Relaxed structures from a DFT study of the aqueous cleavage of the Sn-O bond of Sn(OH)3-OSn(OH)3 (a cluster model of SnO2) by HF2⁻; 3 further explicit waters

They can include metastable forms and fragments. Learned potentials proposed many of the starting structures.

The reactants' complex (2 F, 13 H, 10 O and 2 Sn atoms, charge -1, singlet), relaxed in B3LYP-D4 in a continuum of water:
27
pbc="F F F"
O -2.434 -0.345 -3.506
Sn -1.399 -0.499 -1.764
O -0.44 -2.156 -2.354
O -3.1 -0.366 -0.739
O -0.361 -0.746 0.146
Sn -0.326 0.412 1.819
O 0.033 -0.538 3.528
O -0.244 2.397 1.642
O -2.344 0.199 1.882
F 2.973 -1.798 1.33
F 1.498 -2.499 -0.279
O 2.12 1.512 -0.91
O 1.83 0.575 1.491
O -0.351 1.224 -1.9
H -1.141 2.768 1.603
H 0.279 -2.401 -1.738
H -2.919 -0.181 0.214
H 0.983 -0.565 3.727
H 2 0.967 0.567
H -2.781 0.937 2.337
H -1.884 -0.604 -4.262
H 1.209 1.428 -1.307
H 2.315 2.462 -0.911
H 2.303 -2.164 0.563
H 2.301 -0.301 1.506
H -0.518 1.666 -2.748
H 0.4 -1.386 0.059

The products' complex (2 F, 13 H, 10 O and 2 Sn atoms, charge -1, singlet), relaxed in B3LYP-D4 in a continuum of water:
27
pbc="F F F"
O -3.912 0.739 -0.118
Sn -2.275 -0.458 0.162
O -3.578 -1.807 0.89
O -1.655 -0.19 -1.772
O -0.748 -1.882 0.257
Sn 2.204 0.711 -0.559
O 0.687 1.883 0.097
O 3.531 -0.619 -1.293
O 0.85 0.047 -2.15
F 3.383 1.29 0.967
F 2.881 2.171 -1.781
O 1.522 -0.875 0.699
O 0.589 -0.211 3.095
O -1.325 0.741 1.467
H -3.641 1.623 -0.407
H 0.616 -1.31 0.427
H -2.186 0.475 -2.239
H 0.385 2.49 -0.598
H -3.106 -2.626 1.11
H -0.166 -0.033 -1.982
H 1.349 -0.591 1.645
H 0.974 0.559 3.541
H 1.137 -0.773 -2.585
H -0.208 0.14 2.609
H -0.788 -2.508 -0.482
H 4.088 -0.195 -1.964
H -0.604 1.21 0.963

An intermediate (2 F, 13 H, 10 O and 2 Sn atoms, charge -1, singlet), relaxed in B3LYP-D4 in a continuum of water:
27
pbc="F F F"
O 0.498 -1.638 -2.768
Sn 1.067 -1.829 -0.868
O 2.08 -3.528 -1.344
O -0.104 -2.636 0.564
O 0.021 -0.026 -0.434
Sn -0.224 1.083 1.309
O -2.355 1.288 0.87
O -0.355 2.234 2.962
O -0.48 -0.569 2.416
F -0.007 2.717 0.152
F -0.875 0.687 -2.679
O -2.968 1.629 -1.593
O 1.968 0.973 1.522
O 2.686 -0.819 -0.163
H 3.449 -1.399 -0.01
H 2.488 -3.921 -0.556
H 0.165 -3.546 0.767
H -2.892 0.548 1.203
H 2.367 0.284 0.878
H -0.379 3.173 2.721
H -0.036 -0.814 -2.88
H -2.617 1.43 -0.117
H -3.027 2.574 -1.802
H -0.386 -1.372 1.857
H 2.432 1.813 1.368
H -2.16 1.288 -2.092
H -0.357 0.374 -1.284

An intermediate (2 F, 13 H, 10 O and 2 Sn atoms, charge -1, singlet), relaxed in B3LYP-D4 in a continuum of water:
27
pbc="F F F"
O -1.886 -1.821 1.549
Sn 0.021 -1.688 0.927
O 0.888 -2.711 -0.544
O 0.64 -2.934 2.41
O -0.793 -0.338 -0.544
Sn 0.158 0.802 -2.025
O 0.949 -0.952 -2.665
O -0.567 2.469 -1.127
O 1.919 1.031 -0.654
F 1.238 1.873 -3.349
F -1.423 0.648 -3.255
O -2.862 0.711 0.975
O -0.594 2.224 1.606
O 1.062 -0.05 1.555
H -1.946 -2.378 2.342
H -2.716 -0.16 1.406
H 1.545 -3.243 2.244
H 1.806 -0.822 -3.099
H 0.938 -2.15 -1.359
H 1.708 0.655 0.262
H -2.166 1.296 1.356
H -0.545 2.406 0.635
H 2.71 0.557 -0.964
H 0.004 1.453 1.716
H -1.592 0.117 -0.178
H -0.162 3.265 -1.505
H 1.666 -0.258 2.287

An intermediate (2 F, 13 H, 10 O and 2 Sn atoms, charge -1, singlet), relaxed in B3LYP-D4 in a continuum of water:
27
pbc="F F F"
O 1.226 2.762 -0.033
Sn 0.882 1.024 -1.081
O 0.42 -0.821 -2.23
O -0.608 1.754 -2.212
O 0.562 0.031 0.583
Sn -0.937 -1.207 1.099
O 0.062 -2.982 0.867
O -2.129 0.647 1.411
O -1.697 -1.286 -0.817
F -0.376 -1.045 3.038
F -2.631 -2.083 1.778
O -0.817 2.895 1.707
O 1.814 -2.823 -1.163
O 2.687 0.846 -1.929
H 1.316 3.533 -0.615
H -0.479 -1.094 -1.848
H -0.798 2.669 -1.95
H 0.435 -3.293 1.707
H -2.789 0.597 2.121
H -2.246 -2.074 -0.951
H 3.269 1.559 -1.619
H -0.44 2.968 2.597
H -0.033 2.904 1.088
H 2.659 -2.504 -0.813
H 1.22 -2.915 -0.365
H -1.601 1.501 1.553
H 1.027 -1.561 -1.924
